Relaxed surfaces of YVO4 (I41/amd)

Miller indices refer to the conventional cell with roughly a = 7.1 Å, c = 6.3 Å. A slab's termination, or an adsorbate's site, needn't be the most stable one. Unless it was free, the lattice is the bulk crystal's, which may come from another functional.

A (001) slab with V4O8 beyond the crystal's formula (56 O, 16 V and 12 Y atoms), relaxed in r2SCAN:
84
Lattice="10.0824 0 0 0 10.0824 0 0 0 28.4792" pbc="T T F"
O 1.425 1.527 7.341
V 1.799 1.867 8.843
O 8.069 8.39 8.768
O 3.172 3.088 8.926
V 6.971 7.02 8.987
O 5.439 7.431 9.65
O 2.328 0.482 9.777
O 0.449 2.444 9.801
O 7.527 5.587 9.777
O 4.906 1.537 10.534
V 4.009 3.022 10.468
Y 9.103 4.067 10.522
V 8.008 8.986 10.472
Y 4.068 9.148 10.465
O 6.538 9.913 10.604
O 0.536 5.603 10.734
O 2.515 7.584 10.919
O 4.846 4.377 11.028
O 9.413 9.785 11.018
O 7.517 2.472 11.074
O 2.778 2.803 11.612
O 7.834 7.811 11.746
Y 1.108 1.153 11.766
V 6.475 1.414 11.786
Y 6.245 6.208 11.835
V 1.484 6.543 11.782
O 9.936 3.026 12.438
O 8.057 4.892 12.442
O 4.94 8.114 12.365
O 3.081 9.993 12.385
O 2.325 5.516 12.903
O 0.471 7.376 12.928
O 7.314 0.457 12.988
O 5.477 2.228 12.966
Y 3.682 3.724 13.547
V 8.95 3.908 13.534
V 3.939 8.974 13.474
Y 8.756 8.72 13.578
O 0.265 0.255 13.736
O 5.29 5.316 13.749
O 2.1 2.106 14.003
O 7.13 7.133 14.101
O 2.952 7.99 14.378
O 7.983 2.935 14.477
O 9.818 4.787 14.743
O 4.792 9.807 14.73
V 1.132 1.134 14.946
Y 6.401 1.317 14.932
Y 1.327 6.403 14.901
V 6.144 6.149 15.005
O 4.605 2.813 15.514
O 2.768 4.585 15.491
O 9.611 7.747 15.551
O 7.757 9.608 15.576
O 2.026 0.149 16.037
O 0.146 2.015 16.041
O 7.001 5.13 16.095
O 5.143 7.009 16.114
Y 3.837 8.915 16.644
V 3.607 3.627 16.693
Y 8.974 3.889 16.714
O 2.249 7.312 16.733
V 8.598 8.58 16.697
O 7.305 2.238 16.867
O 2.565 2.569 17.406
O 5.236 0.664 17.452
O 0.67 5.339 17.461
O 7.567 7.54 17.56
O 9.546 9.521 17.746
O 5.176 3.504 17.945
O 3.544 5.211 17.876
Y 0.98 0.974 17.957
V 6.073 2.019 18.011
Y 6.014 5.976 18.014
V 2.075 6.137 18.007
O 9.633 2.598 18.678
O 7.754 4.559 18.702
O 2.556 9.536 18.702
O 4.644 7.693 18.829
V 3.111 8.103 19.492
O 6.911 1.953 19.553
V 8.284 3.174 19.637
O 2.014 6.734 19.712
O 8.658 3.514 21.138

A (001) slab with V4O8 beyond the crystal's formula (64 O, 18 V and 14 Y atoms), relaxed in r2SCAN:
96
Lattice="7.1293 0 0 0 14.2586 0 0 0 29.4391" pbc="T T F"
O 4.995 10.378 7.833
O 4.669 3.314 8.178
V 4.945 1.542 8.461
O 4.641 6.24 8.602
O 3.656 0.466 8.741
O 6.376 0.642 8.873
V 4.229 4.754 9.134
V 4.516 10.406 9.341
Y 1.466 0.181 9.411
O 2.737 9.936 9.514
O 2.53 4.805 9.673
O 1.591 2.287 9.836
O 1.635 12.325 9.912
O 5.011 11.878 10.202
O 5.327 9.242 10.322
O 5.165 4.723 10.544
V 1.921 10.896 10.733
V 1.84 3.599 10.813
Y 5.107 14.008 10.806
Y 5.412 7.075 10.854
O 0.24 0.04 11.349
O 2.9 0.066 11.338
O 0.457 7.038 11.283
O 3.246 7.153 11.395
O 0.545 10.498 11.685
O 0.471 3.798 11.818
O 3.069 3.321 11.942
O 3.108 10.981 11.975
V 1.823 7.114 12.283
Y 5.445 10.643 12.314
V 1.586 0.019 12.435
Y 5.354 3.541 12.454
O 5.211 1.267 12.734
O 5.358 5.787 12.917
O 5.424 8.439 12.854
O 5.291 12.898 12.873
O 1.855 5.81 13.441
O 1.775 8.429 13.417
O 1.618 1.329 13.512
O 1.616 12.956 13.491
V 5.254 0.008 13.921
V 5.361 7.137 13.94
Y 1.851 10.643 13.89
Y 1.762 3.603 14.009
O 6.636 3.492 14.387
O 4.031 3.57 14.403
O 4.13 10.605 14.448
O 6.736 10.69 14.396
O 3.958 0.004 15.043
O 6.564 0.089 14.991
O 6.663 7.124 15.037
O 4.058 7.202 15.052
Y 1.803 7.091 15.43
Y 1.714 0.051 15.549
V 5.333 3.557 15.499
V 5.44 10.686 15.518
O 1.947 9.365 15.927
O 1.948 11.997 15.948
O 1.79 2.265 16.022
O 1.71 4.884 15.999
O 5.336 4.907 16.522
O 5.27 2.255 16.585
O 5.403 12.055 16.566
O 5.483 9.427 16.705
Y 5.34 7.153 16.985
V 1.979 10.675 17.004
Y 5.249 0.051 17.125
V 1.742 3.58 17.156
O 0.495 7.373 17.497
O 0.457 13.972 17.464
O 3.094 6.896 17.621
O 3.02 0.196 17.755
O 0.318 3.541 18.045
O 0.665 10.628 18.101
O 3.325 10.654 18.09
O 3.107 3.656 18.156
Y 5.282 3.619 18.585
V 1.724 7.095 18.626
Y 5.587 10.944 18.633
V 1.644 14.057 18.706
O 5.529 5.971 18.895
O 5.367 1.452 19.117
O 5.683 13.075 19.237
O 1.929 12.628 19.527
O 1.973 8.407 19.604
O 1.035 5.889 19.766
O 0.828 0.758 19.925
Y 2.098 10.513 20.028
V 6.177 0.288 20.098
V 6.465 5.94 20.305
O 4.318 10.051 20.566
O 7.038 10.228 20.698
O 6.053 4.454 20.837
V 5.749 9.152 20.978
O 6.025 7.379 21.262
O 5.699 0.316 21.607

A (001) slab with V4O10 beyond the crystal's formula (58 O, 16 V and 12 Y atoms), relaxed in r2SCAN:
86
Lattice="10.0824 0 0 0 10.0824 0 0 0 28.4792" pbc="T T F"
O 1.054 0.965 7.37
O 4.579 4.169 8.658
V 0.648 0.604 8.859
O 9.648 9.235 8.911
O 4.94 7.13 9.206
V 5.397 5.527 9.39
O 2.053 4.613 9.545
O 2.051 0.189 9.836
O 0.043 1.998 9.764
O 7.017 5.374 9.827
O 7.403 0.078 10.109
V 3.382 3.961 10.08
Y 3.631 8.799 10.364
V 8.638 9.175 10.39
Y 8.763 3.685 10.476
O 6.957 2.505 10.833
O 2.112 7.283 10.848
O 4.975 0.418 10.899
O 4.56 5.152 10.94
O 10.07 5.398 10.972
O 3.002 2.757 11.194
O 8.009 7.838 11.351
O 9.656 9.883 11.579
V 6.176 1.278 11.723
Y 1.264 1.283 11.82
V 1.154 6.28 11.832
Y 6.5 6.433 12.043
O 4.744 7.909 12.239
O 9.684 2.81 12.379
O 2.788 9.697 12.438
O 7.79 4.657 12.467
O 7.125 0.36 12.913
O 2.137 5.285 12.89
O 5.332 2.202 12.969
O 0.343 7.234 13.016
V 3.815 8.777 13.406
V 8.773 3.729 13.513
Y 8.835 8.877 13.508
Y 3.793 3.78 13.628
O 2.174 2.23 13.808
O 5.388 5.454 13.901
O 0.363 0.369 13.958
O 7.168 7.34 14.002
O 9.719 4.673 14.521
O 2.915 7.783 14.477
O 4.694 9.67 14.578
O 7.908 2.811 14.671
Y 6.289 1.261 14.852
V 1.309 1.312 14.966
Y 1.247 6.246 14.972
V 6.268 6.347 15.073
O 4.751 2.839 15.51
O 9.74 7.89 15.463
O 2.958 4.681 15.566
O 7.945 9.838 15.589
O 2.292 0.384 16.012
O 7.294 5.427 16.041
O 0.398 2.231 16.101
O 5.338 7.214 16.24
Y 3.582 8.691 16.436
V 8.929 8.844 16.647
Y 8.818 3.758 16.659
V 3.906 3.763 16.756
O 0.426 5.24 16.9
O 2.073 7.285 17.128
O 7.08 2.284 17.285
O 0.012 9.726 17.507
O 5.522 9.972 17.539
O 3.126 2.536 17.646
O 5.108 4.623 17.58
O 7.97 7.841 17.631
Y 1.32 1.356 18.003
V 1.445 5.949 18.09
Y 6.452 6.324 18.115
V 6.7 1.081 18.399
O 2.679 4.963 18.371
O 8.031 4.852 18.643
O 10.039 3.043 18.716
O 3.065 9.75 18.653
O 8.029 0.428 18.934
V 4.686 9.597 19.09
O 5.143 7.993 19.273
V 9.434 4.437 19.62
O 0.434 5.889 19.568
O 5.504 0.872 19.821
O 9.029 4.076 21.11

A (001) slab with V4O12 beyond the crystal's formula (60 O, 16 V and 12 Y atoms), relaxed in r2SCAN:
88
Lattice="7.1293 0 0 0 14.2586 0 0 0 28.4792" pbc="T T F"
O 1.594 7.037 7.373
O 1.942 14.144 7.363
V 2.494 14.158 8.845
V 1.067 7.092 8.862
O 4.29 13.906 8.875
O 6.323 6.99 8.951
O 1.554 8.532 9.742
O 1.983 1.324 9.764
O 1.8 12.859 9.826
O 1.693 5.821 9.859
O 5.246 1.934 10.048
O 5.802 9.545 9.975
V 5.082 0.359 10.313
V 5.702 7.739 10.373
Y 1.919 3.552 10.45
Y 1.711 10.722 10.451
O 6.897 3.841 10.841
O 6.534 10.494 10.759
O 4.029 4.022 10.854
O 4.178 7.345 10.931
O 3.761 10.963 11.068
O 6.486 14.106 11.231
O 3.885 0.124 11.554
O 6.751 7.365 11.61
V 5.452 3.667 11.693
Y 1.585 0.006 11.789
Y 1.996 7.134 11.826
V 5.137 10.722 11.966
O 1.909 2.273 12.39
O 1.763 9.38 12.383
O 1.375 11.974 12.387
O 1.95 4.918 12.464
O 5.416 2.34 12.877
O 5.503 4.922 12.943
O 5.113 9.381 13.002
O 5.373 11.99 13.021
Y 5.235 0.091 13.358
V 1.968 3.577 13.508
V 1.62 10.683 13.502
Y 5.509 7.079 13.665
O 0.352 0.171 13.84
O 3.248 7.146 13.804
O 0.649 7.126 13.929
O 2.969 14.087 13.991
O 2.969 10.866 14.488
O 0.649 3.568 14.55
O 0.352 10.523 14.64
O 3.248 3.547 14.675
Y 5.509 3.615 14.814
V 1.62 0.01 14.977
V 1.968 7.117 14.971
Y 5.235 10.603 15.121
O 5.113 1.313 15.477
O 5.503 5.772 15.536
O 5.373 12.963 15.459
O 5.416 8.354 15.602
O 1.95 5.776 16.015
O 1.763 1.314 16.096
O 1.909 8.421 16.09
O 1.375 12.979 16.092
V 5.137 14.23 16.513
Y 1.996 3.56 16.654
Y 1.585 10.688 16.69
V 5.452 7.027 16.786
O 6.751 3.329 16.869
O 3.885 10.57 16.925
O 6.486 10.846 17.248
O 3.761 13.989 17.411
O 4.178 3.349 17.548
O 4.029 6.672 17.625
O 6.897 6.853 17.638
O 6.534 0.2 17.72
Y 1.919 7.142 18.029
Y 1.711 14.231 18.028
V 5.702 2.955 18.106
V 5.082 10.335 18.166
O 5.246 8.76 18.431
O 5.802 1.149 18.504
O 1.693 4.873 18.62
O 1.554 2.162 18.737
O 1.983 9.37 18.715
O 1.8 12.093 18.653
O 6.323 3.704 19.528
V 1.067 3.602 19.617
V 2.494 10.794 19.634
O 4.29 11.046 19.604
O 1.594 3.657 21.106
O 1.942 10.808 21.116

A (001) slab with V4O10 beyond the crystal's formula (66 O, 18 V and 14 Y atoms), relaxed in r2SCAN:
98
Lattice="7.1293 0 0 0 14.2586 0 0 0 29.4391" pbc="T T F"
O 5.164 2.955 7.42
O 5.05 10.563 7.791
O 0.137 4.605 8.225
O 6.735 0.704 8.519
V 5.363 1.664 8.555
V 5.786 4.268 8.62
O 4.079 0.64 9.005
O 5.041 5.619 9.253
V 4.536 10.566 9.289
O 2.764 10.142 9.39
Y 1.726 0.473 9.459
O 1.867 2.526 9.662
O 5.649 2.831 9.861
O 1.741 12.522 9.958
O 5.064 11.994 10.211
O 1.986 5.203 10.295
O 5.309 9.364 10.262
V 1.945 11.037 10.679
Y 5.281 7.229 10.797
V 1.879 3.731 10.914
Y 5.187 14.016 10.987
O 0.307 0.217 11.292
O 0.315 7.24 11.31
O 2.987 0.17 11.433
O 3.157 7.442 11.358
O 0.553 10.625 11.609
O 3.129 11.027 11.925
O 3.217 3.476 12.031
O 0.476 3.602 11.984
V 1.736 7.162 12.227
Y 5.46 10.65 12.265
V 1.606 0.074 12.46
Y 5.414 3.54 12.534
O 5.283 5.801 12.654
O 5.254 1.254 12.857
O 5.356 8.479 12.866
O 5.331 12.898 12.93
O 1.804 5.848 13.396
O 1.674 8.447 13.411
O 1.589 12.977 13.468
O 1.64 1.325 13.58
V 5.308 7.079 13.825
Y 1.841 10.629 13.826
Y 1.821 3.641 14.021
V 5.273 14.25 14.021
O 6.73 10.712 14.325
O 4.112 10.632 14.366
O 6.671 3.588 14.499
O 4.1 3.677 14.519
O 6.594 7.017 14.92
O 4.023 7.106 14.94
O 6.582 0.062 15.073
O 3.964 14.24 15.114
Y 1.743 7.053 15.418
V 5.421 10.703 15.418
Y 1.723 0.065 15.613
V 5.386 3.615 15.614
O 1.925 9.369 15.859
O 1.891 2.247 16.028
O 1.76 4.846 16.043
O 1.976 11.976 15.971
O 5.363 12.054 16.509
O 5.338 2.215 16.573
O 5.44 9.44 16.583
O 5.411 4.893 16.785
Y 5.28 7.154 16.905
V 1.958 10.62 16.979
Y 5.234 0.044 17.174
V 1.828 3.532 17.213
O 0.348 7.218 17.408
O 3.089 7.092 17.455
O 0.435 13.925 17.515
O 3.012 0.068 17.83
O 0.578 10.524 18.006
O 0.408 3.252 18.081
O 3.25 3.454 18.129
O 3.258 10.477 18.147
V 1.686 6.963 18.525
Y 5.507 10.936 18.452
Y 5.413 3.465 18.642
V 1.619 13.915 18.76
O 1.579 5.491 19.144
O 5.385 1.33 19.177
O 5.63 12.959 19.228
O 1.823 12.431 19.481
O 5.045 7.863 19.578
O 1.697 8.168 19.777
O 0.8 0.552 20.049
Y 1.839 10.221 19.98
V 6.158 0.128 20.15
O 5.653 5.075 20.187
O 6.615 10.054 20.434
V 4.908 6.426 20.819
V 5.331 9.03 20.884
O 3.959 9.99 20.92
O 3.428 6.089 21.214
O 5.644 0.131 21.648
O 5.53 7.739 22.019

A (001) slab (28 O, 7 V and 7 Y atoms), relaxed in r2SCAN:
42
Lattice="7.1293 0 0 0 7.1293 0 0 0 27.8681" pbc="T T F"
O 2.183 1.782 7.959
O 4.947 1.782 7.959
Y 0 1.782 8.095
V 3.565 1.782 8.995
O 0 0.513 9.753
O 0 3.051 9.753
O 3.565 0.417 10.044
O 3.565 3.148 10.044
V 0 1.782 10.897
Y 3.565 5.347 10.885
O 1.406 5.347 11.315
O 5.723 5.347 11.315
O 1.347 1.782 11.938
O 5.782 1.782 11.938
V 0 5.347 12.258
Y 3.565 1.782 12.469
O 3.565 4.038 12.837
O 3.565 6.656 12.837
O 0 4.044 13.406
O 0 6.65 13.406
Y 0 1.782 13.934
V 3.565 5.347 13.934
O 2.262 1.782 14.462
O 4.867 1.782 14.462
O 2.256 5.347 15.032
O 4.874 5.347 15.032
Y 0 5.347 15.399
V 3.565 1.782 15.61
O 0 0.435 15.93
O 0 3.129 15.93
O 3.565 0.376 16.553
O 3.565 3.189 16.553
V 0 1.782 16.971
Y 3.565 5.347 16.983
O 1.366 5.347 17.824
O 5.764 5.347 17.824
O 1.269 1.782 18.115
O 5.86 1.782 18.115
V 0 5.347 18.873
Y 0 1.782 19.773
O 0 3.965 19.909
O 0 6.729 19.909
